Relaxed crystal structures

Y3ZrN4 (R-3m), relaxed in r2SCAN:
{"group": "R-3m", "cell": {"a": 3.388, "c": 33.455}, "sites": [["Y", "3a", 0, 0, 0], ["Y", "6c", 0, 0, 0.2489], ["Zr", "3b", 0, 0, 0.5], ["N", "6c", 0, 0, 0.1293], ["N", "6c", 0, 0, 0.3763]]}
